Relaxed structures: R-3m Sr3V2O8(0001) on Fm-3m CaS(100)

3 cells of Sr3V2O8(0001) on 5 of CaS(100), with [1-210] along [001]; the film is strained by +1.9% and −2.0% in the plane and +0.3% along its normal. The learned potential PET-MAD placed the film on the substrate, for up to three pairs of terminations. DFT then relaxed up to 6 Å on each side of the interface, with the rest of the substrate held and the rest of the film rigid, and the same atoms of each slab alone.

The interface (35 Ca, 72 O, 35 S, 27 Sr and 18 V atoms), relaxed in r2SCAN+rVV10:
187
Lattice="4.0193 4.0193 0 -12.0579 8.0386 0 0 0 51.2" pbc="T T F"
S -2.006 2.008 6.639
S -6.026 6.027 6.639
S -2.006 6.027 6.639
S -10.045 10.046 6.639
S -6.026 10.046 6.639
Ca -4.016 4.017 6.721
Ca 0.003 4.017 6.721
Ca -12.054 8.036 6.721
Ca -8.035 8.036 6.721
Ca -4.016 8.036 6.721
S 0 -0.001 9.514
Ca -2.007 2.009 9.479
S -4.019 4.019 9.514
S 0 4.019 9.514
Ca -6.027 6.028 9.479
Ca -2.007 6.028 9.479
S -8.038 8.038 9.514
S -4.019 8.038 9.514
Ca -10.046 10.047 9.479
Ca -6.027 10.048 9.479
Ca 0 0 12.337
S -2.01 2.01 12.337
S 2.01 2.01 12.337
Ca -4.019 4.019 12.337
Ca 0 4.019 12.337
S -6.029 6.029 12.337
S -2.01 6.029 12.337
Ca -8.039 8.039 12.337
Ca -4.019 8.039 12.337
S -6.029 10.048 12.337
S 0 0 15.179
Ca -2.01 2.01 15.179
Ca 2.01 2.01 15.179
S -4.019 4.019 15.179
S 0 4.019 15.179
Ca -6.029 6.029 15.179
Ca -2.01 6.029 15.179
S -8.039 8.039 15.179
S -4.019 8.039 15.179
Ca -6.029 10.048 15.179
Ca 0 0 18.021
S -2.01 2.01 18.021
S 2.01 2.01 18.021
Ca -4.019 4.019 18.021
Ca 0 4.019 18.021
S -6.029 6.029 18.021
S -2.01 6.029 18.021
Ca -8.039 8.039 18.021
Ca -4.019 8.039 18.021
S -6.029 10.048 18.021
Ca -2.108 1.939 20.82
S -0.079 3.939 20.806
Ca -5.943 10.134 20.787
S 0.013 0.015 20.867
S -4.047 3.956 20.915
Ca -5.931 6.042 20.913
Ca -2.069 6.011 20.882
S -7.936 8.117 20.856
S -3.972 8.102 20.88
Ca -10.02 10.05 20.873
Ca -0.296 3.802 23.475
S -5.804 10.305 23.55
S -2.182 1.725 23.646
Ca -7.707 8.294 23.647
S 2.009 2.058 23.745
S -2.166 5.876 23.718
Ca -11.988 8.055 23.706
Ca -3.906 8.29 23.698
S -5.845 6.152 23.784
Ca -4.133 3.65 24.151
O -7.497 8.769 26.131
Sr 1.597 4.133 26.205
Sr -3.698 6.1 26.292
Sr -9.402 7.073 26.296
O -4.191 8.781 26.336
O -7.986 11.507 26.253
O -2.94 3.641 26.351
O -0.395 2.497 26.456
O -5.631 3.874 26.472
O -0.616 5.096 27.027
O -9.856 9.559 27.139
V -8.233 9.983 27.07
V -1.442 3.616 27.186
V -6.711 4.956 27.215
O -6.003 6.478 27.165
O 2.01 4.226 28.512
O -3.56 5.436 28.541
O -8.724 6.806 28.523
Sr -0.386 6.943 28.631
O -7.52 10.092 28.632
Sr 0.374 1.196 28.664
O -1.606 3.105 28.832
Sr -5.708 8.251 28.753
O -2.898 8.406 28.828
V 1.694 4.294 30.172
V -3.569 5.719 30.201
V -8.889 7.101 30.172
O 0.496 5.413 30.606
O -10.139 8.192 30.566
O 1.174 2.75 30.694
O -2.047 6.271 30.742
O -4.829 6.779 30.667
O -7.396 7.717 30.743
O -0.813 0.68 30.864
O -3.927 4.178 30.854
O -5.212 9.592 30.868
Sr -1.334 3.48 31.289
Sr -6.693 4.82 31.289
Sr -8.033 10.179 31.289
Sr 0.882 1.251 32.713
Sr -0.457 6.61 32.713
Sr -5.816 7.95 32.713
O -1.792 1.906 33.319
O 2.909 3.272 33.296
O 0.219 3.942 33.321
O -2.45 4.611 33.296
O -5.14 5.282 33.321
O -7.809 5.951 33.296
O -3.131 7.265 33.319
O -8.49 8.604 33.319
O -6.48 10.641 33.321
V 1.776 4.379 33.906
V -3.583 5.719 33.906
V -8.942 7.058 33.906
O 0.873 1.274 35.125
O -0.467 6.633 35.125
O -5.826 7.973 35.125
Sr -1.342 3.484 35.366
Sr -6.701 4.824 35.366
Sr -8.041 10.183 35.366
O 1.801 4.346 35.607
O -3.558 5.686 35.607
O -8.917 7.026 35.607
V 0.899 1.246 36.825
V -0.44 6.605 36.825
V -5.8 7.944 36.825
O -0.236 2.351 37.435
O -2.903 3.023 37.41
O -0.891 5.061 37.416
O -6.251 6.4 37.416
O -11.61 7.74 37.416
O -1.576 7.71 37.435
O -4.243 8.382 37.41
O -6.935 9.05 37.435
O -9.602 9.722 37.41
Sr 1.792 4.373 38.019
Sr -3.567 5.713 38.019
Sr -8.926 7.053 38.019
Sr -1.35 3.484 39.443
Sr -6.71 4.824 39.443
Sr -8.049 10.183 39.443
O 1.36 2.738 39.915
O -3.999 4.078 39.915
O -5.339 9.437 39.915
O 0.588 5.372 40.045
O -4.771 6.712 40.045
O -10.13 8.051 40.045
O -0.723 0.894 40.09
O -2.063 6.253 40.09
O -7.422 7.593 40.09
V 0.883 1.238 40.579
V -0.457 6.597 40.579
V -5.816 7.937 40.579
O -1.453 3.81 41.862
O -6.812 5.149 41.862
O -8.152 10.508 41.862
Sr 1.747 4.112 42.121
Sr -3.612 5.452 42.121
Sr -8.971 6.792 42.121
O 1.017 1.456 42.257
O -0.323 6.816 42.257
O -5.682 8.155 42.257
V -1.385 3.43 43.528
V -6.744 4.77 43.528
V -8.084 10.129 43.528
O -1.478 1.757 43.868
O -2.818 7.115 43.868
O -8.177 8.455 43.868
O 0.071 4.062 44.159
O -5.288 5.402 44.159
O -6.628 10.761 44.159
O 2.681 2.876 44.295
O -2.678 4.215 44.295
O -8.037 5.555 44.295
Sr 0.864 1.157 44.535
Sr -0.476 6.516 44.535
Sr -5.835 7.856 44.535

The strained slab of R-3m Sr3V2O8(0001) alone (72 O, 27 Sr and 18 V atoms), relaxed in r2SCAN+rVV10:
117
Lattice="4.0193 4.0193 0 -12.0579 8.0386 0 0 0 32" pbc="T T F"
Sr 1.829 4.466 6.84
Sr -3.53 5.806 6.84
Sr -8.889 7.146 6.84
O 0.02 2.756 7.052
O -5.34 4.095 7.052
O -6.679 9.454 7.052
O -2.729 2.9 7.192
O -4.069 8.259 7.192
O -9.428 9.599 7.192
O -1.189 5.209 7.493
O -6.548 6.549 7.493
O -7.887 11.908 7.493
V -1.275 3.533 7.829
V -6.634 4.872 7.829
V -7.973 10.232 7.829
O 1.672 4.177 9.111
O -3.687 5.516 9.111
O -9.046 6.856 9.111
Sr 0.96 1.507 9.257
Sr -0.38 6.866 9.257
Sr -5.739 8.206 9.257
O -1.213 3.147 9.495
O -6.573 4.487 9.495
O -7.912 9.846 9.495
V 1.816 4.389 10.789
V -3.543 5.729 10.789
V -8.902 7.069 10.789
O -0.593 0.693 11.272
O 0.783 5.627 11.323
O -1.932 6.052 11.272
O -4.576 6.966 11.323
O -7.291 7.392 11.272
O -9.935 8.306 11.323
O 1.323 2.893 11.449
O -4.036 4.233 11.449
O -5.376 9.592 11.449
Sr -1.312 3.482 11.923
Sr -6.671 4.821 11.923
Sr -8.011 10.18 11.923
Sr 0.904 1.252 13.347
Sr -0.435 6.612 13.347
Sr -5.794 7.951 13.347
O 2.931 3.273 13.93
O -2.428 4.613 13.93
O -7.787 5.952 13.93
O -1.77 1.907 13.953
O 0.241 3.944 13.955
O -5.118 5.284 13.955
O -3.109 7.266 13.953
O -8.468 8.606 13.953
O -6.458 10.643 13.955
V 1.798 4.38 14.54
V -3.561 5.72 14.54
V -8.92 7.06 14.54
O 0.895 1.276 15.759
O -0.445 6.635 15.759
O -5.804 7.974 15.759
Sr -1.32 3.485 16
Sr -6.679 4.825 16
Sr -8.019 10.184 16
O 1.823 4.348 16.241
O -3.536 5.687 16.241
O -8.895 7.027 16.241
V 0.921 1.247 17.459
V -0.418 6.606 17.459
V -5.778 7.946 17.459
O -2.881 3.024 18.044
O -0.87 5.062 18.05
O -6.229 6.402 18.05
O -11.588 7.741 18.05
O -4.221 8.383 18.044
O -9.58 9.723 18.044
O -0.214 2.352 18.069
O -1.554 7.711 18.069
O -6.913 9.051 18.069
Sr 1.814 4.375 18.653
Sr -3.545 5.715 18.653
Sr -8.904 7.054 18.653
Sr -1.329 3.485 20.077
Sr -6.688 4.825 20.077
Sr -8.027 10.184 20.077
O 1.382 2.74 20.549
O -3.977 4.079 20.549
O -5.317 9.438 20.549
O -0.701 0.895 20.724
O 0.61 5.373 20.679
O -2.041 6.254 20.724
O -4.749 6.713 20.679
O -7.4 7.594 20.724
O -10.108 8.053 20.679
V 0.904 1.24 21.213
V -0.435 6.599 21.213
V -5.794 7.939 21.213
O -1.431 3.811 22.496
O -6.79 5.151 22.496
O -8.13 10.51 22.496
Sr 1.769 4.114 22.755
Sr -3.59 5.453 22.755
Sr -8.949 6.793 22.755
O 1.039 1.458 22.89
O -0.301 6.817 22.89
O -5.66 8.157 22.89
V -1.363 3.432 24.162
V -6.722 4.771 24.162
V -8.062 10.13 24.162
O -1.456 1.758 24.502
O -2.796 7.117 24.502
O -8.155 8.457 24.502
O 0.093 4.064 24.793
O -5.266 5.403 24.793
O -6.606 10.762 24.793
O 2.703 2.877 24.929
O -2.656 4.217 24.929
O -8.015 5.557 24.929
Sr 0.886 1.158 25.169
Sr -0.454 6.517 25.169
Sr -5.813 7.857 25.169
